Relaxed structures from a DFT study of the aqueous cleavage of the Si-N bond of Si(NH2)3-NH2 (a cluster model of silicon nitride) by acid hydrolysis with H3O⁺; 3 further explicit waters

They can include metastable forms and fragments. Learned potentials proposed many of the starting structures.

The reactants' complex (17 H, 4 N, 4 O and 1 Si atoms, charge +1, singlet), relaxed in B3LYP-D4 in a continuum of water:
26
pbc="F F F"
N -0.524 -1.473 0.966
Si -0.344 0.195 0.862
N -1.908 0.9 0.782
N 0.848 0.678 2
N 0.395 0.748 -0.718
O -3.384 -0.424 -1.278
O 2.964 -0.39 -1.069
O -1.172 -0.214 -2.877
O 3.197 -0.906 1.61
H 0.234 -2.092 1.241
H -1.308 -1.97 0.552
H -1.97 1.882 0.506
H -2.513 0.751 1.592
H 0.635 0.49 2.981
H 1.219 1.627 1.924
H 1.353 0.342 -0.865
H -0.181 0.447 -1.543
H 0.494 1.77 -0.786
H 3.152 -0.646 -0.131
H -4.154 0.116 -1.515
H -2.944 0.062 -0.535
H 2.915 -1.226 -1.556
H -1.311 0.43 -3.587
H -2.046 -0.289 -2.418
H 2.409 -0.341 1.82
H 3.946 -0.467 2.041

The products' complex (17 H, 4 N, 4 O and 1 Si atoms, charge +1, singlet), relaxed in B3LYP-D4 in a continuum of water:
26
pbc="F F F"
N 0.08 -0.6 -1.133
Si -0.444 0.211 0.583
N 0.724 1.477 0.337
N -0.903 0.963 2.334
N -3.007 -0.305 -2.284
O -2.025 0.351 0.154
O 0.032 -1.156 1.421
O 3.244 0.465 1.123
O 2.898 -1.366 -0.915
H -0.467 -1.441 -1.347
H -0.053 0.033 -1.928
H -2.624 0.266 -3.042
H 0.624 2.348 0.857
H -0.098 1.039 2.965
H -1.322 1.895 2.268
H -4.018 -0.154 -2.289
H -2.858 -1.282 -2.552
H -2.351 0.088 -0.768
H 1.079 -0.888 -1.14
H 2.344 0.848 0.942
H 3.108 -0.788 -0.142
H 1.011 1.7 -0.615
H 3.181 0.081 2.011
H 0.441 -1.885 0.934
H 2.993 -2.272 -0.586
H -1.59 0.37 2.811

An intermediate (17 H, 4 N, 4 O and 1 Si atoms, charge +1, singlet), relaxed in B3LYP-D4 in a continuum of water:
26
pbc="F F F"
N -0.299 1.221 1.181
Si 0.682 0.89 -0.234
N 2.313 1.395 -0.409
N 1.284 -0.802 0.582
N 0.066 2.576 -1.058
O -0.476 -2.611 -1.638
O -0.096 0.109 -1.478
O -1.154 -2.499 1.006
O -2.672 -0.249 1.058
H 0.016 0.828 2.068
H -0.571 2.188 1.353
H -0.956 2.611 -1.12
H 2.594 2.294 -0.788
H 0.502 -1.421 0.848
H 1.842 -0.65 1.429
H 0.412 2.667 -2.019
H 0.362 3.419 -0.556
H 0.326 -3.144 -1.746
H -1.863 0.34 1.048
H -1.491 -3.207 1.575
H -1.81 -1.756 1.062
H 3.113 0.854 -0.095
H -0.744 -2.737 -0.696
H -0.147 -0.874 -1.519
H -3.105 -0.1 0.203
H 1.875 -1.343 -0.057

An intermediate (17 H, 4 N, 4 O and 1 Si atoms, charge +1, singlet), relaxed in B3LYP-D4 in a continuum of water:
26
pbc="F F F"
N 2.112 -0.094 1.243
Si 0.982 0.34 -0.302
N 2.291 1.074 -1.13
N -0.067 1.282 0.738
N 0.541 -1.335 -0.52
O -2.607 0.016 -1.627
O -0.149 0.729 -1.83
O -1.916 -0.041 2.385
O -2.12 -1.827 0.27
H 2.898 -0.705 0.996
H 2.524 0.738 1.682
H 3.244 1.071 -0.778
H 2.257 1.296 -2.121
H -0.715 1.912 0.267
H 0.4 1.815 1.473
H 1.117 -2.035 -0.054
H 0.413 -1.629 -1.489
H 1.588 -0.577 1.981
H -2.559 -0.708 -0.941
H -2.959 -0.401 -2.428
H -0.133 1.648 -2.144
H -1.137 0.448 -1.785
H -1.437 -0.393 3.151
H -1.22 0.405 1.825
H -1.156 -1.729 0.038
H -2.192 -1.301 1.1

An intermediate (17 H, 4 N, 4 O and 1 Si atoms, charge +1, singlet), relaxed in B3LYP-D4 in a continuum of water:
26
pbc="F F F"
N 1.299 0.171 0.561
Si 0.194 0.889 -0.591
N -1.175 -0.099 -1.048
N 0.368 2.494 -1.164
N 1.26 0.174 -2.075
O 1.196 -2.587 1.056
O -1.54 -2.203 0.801
O -0.829 1.578 0.904
O -1.729 -0.165 2.552
H 2.284 0.205 0.295
H 1.234 0.524 1.516
H -1.186 -0.488 -1.99
H -2.093 0.305 -0.865
H 0.141 3.309 -0.601
H 0.914 2.741 -1.984
H 0.871 0.415 -2.993
H 1.325 -0.85 -2.046
H 1.245 -1.614 0.832
H 2.225 0.524 -2.072
H 1.605 -3.04 0.303
H -1.424 -1.523 0.083
H -0.62 -2.53 0.933
H -1.564 2.176 0.687
H -1.187 0.901 1.592
H -1.68 -1.004 2.011
H -1.133 -0.301 3.305
